Relaxed surfaces of TiCoRh2 (P4/mmm)

Miller indices refer to the conventional cell with roughly a = 3.8 Å, c = 3.6 Å. A slab's termination, or an adsorbate's site, needn't be the most stable one. Unless it was free, the lattice is the bulk crystal's, which may come from another functional.

A (101) slab (5 Co, 10 Rh and 5 Ti atoms, net moment 11.6 μB), relaxed in r2SCAN with the first 8 atoms held:
20
Lattice="3.9255 0 0 0 5.2673 0 0 0 26.4784" pbc="T T F"
Co 1.963 0.879 11.276
Rh 1.963 3.513 11.276
Rh 0 2.05 12.585
Ti 0 4.683 12.585
Rh 1.963 0.587 13.894
Co 1.963 3.221 13.894
Ti 0 1.758 15.202
Rh 0 4.392 15.202
Rh 0 2.522 7.45
Ti 0 5.069 7.558
Rh 1.963 1.049 8.562
Co 1.963 3.697 8.639
Ti 0 2.363 9.917
Rh 0 4.974 9.97
Co 1.963 0.318 16.515
Rh 1.963 2.944 16.5
Ti 0 4.157 17.791
Rh 0 1.494 17.859
Co 1.963 2.611 18.935
Rh 1.963 5.175 19.004

A (212) slab (18 Co, 36 Rh and 18 Ti atoms, net moment 43.2 μB), relaxed in r2SCAN:
72
Lattice="5.2673 0 0 -0.5838 16.5518 0 0 0 25.8738" pbc="T T F"
Co 1.158 1.391 7.418
Rh 3.751 1.374 7.571
Rh -0.275 15.672 8
Rh 2.609 7.448 8.087
Ti 2.44 15.627 8.114
Ti 0.061 7.436 8.193
Co 1.539 5.194 8.618
Rh 4.158 5.217 8.612
Rh 1.19 13.433 8.638
Co 3.858 13.409 8.623
Rh 0.339 2.964 9.138
Ti 2.984 2.932 9.322
Rh 2.669 11.17 9.257
Ti 0.059 11.178 9.361
Rh 1.85 0.641 9.75
Co 1.505 8.916 9.829
Rh 4.144 8.932 9.767
Co 4.491 0.6 9.864
Ti 2.907 6.597 10.406
Ti 0.013 14.876 10.416
Rh 0.295 6.635 10.477
Rh 2.648 14.872 10.472
Rh 1.741 4.352 11.102
Co 4.383 4.351 11.053
Co 1.452 12.599 11.059
Rh 4.095 12.612 11.102
Ti 0.533 2.075 11.603
Rh 3.188 2.07 11.713
Rh 0.269 10.331 11.727
Ti 2.87 10.378 11.652
Rh 1.731 8.073 12.337
Co 4.355 8.077 12.295
Co 1.433 16.35 12.264
Rh 4.075 16.347 12.317
Ti 0.584 5.792 12.937
Rh 3.217 5.792 12.937
Rh 0.292 14.068 12.937
Ti 2.926 14.068 12.937
Rh 4.704 3.512 13.537
Co 2.08 3.507 13.579
Rh 1.776 11.79 13.557
Co 4.418 11.787 13.61
Rh 0.898 1.254 14.147
Ti 3.565 1.207 14.222
Rh 3.247 9.515 14.161
Ti 0.635 9.51 14.271
Co 2.052 7.234 14.821
Rh 4.694 7.233 14.772
Rh 1.756 15.525 14.772
Co 4.399 15.538 14.814
Rh 0.873 4.95 15.397
Rh 3.203 13.265 15.402
Ti 3.528 4.988 15.468
Ti 0.571 13.26 15.458
Co 4.93 2.669 16.045
Co 1.944 10.985 16.01
Rh 2.291 2.653 16.107
Rh 4.585 10.944 16.124
Ti 1.109 0.406 16.513
Rh 3.766 0.415 16.617
Ti 3.451 8.653 16.552
Rh 0.829 8.621 16.736
Rh 4.661 14.703 17.236
Rh 2.277 6.368 17.261
Co 4.896 6.391 17.256
Co 1.993 14.727 17.25
Ti 1.107 4.149 17.681
Rh 3.826 4.137 17.787
Ti 3.411 12.51 17.76
Rh 0.859 12.465 17.874
Rh 2.684 10.211 18.303
Co 0.009 10.194 18.456
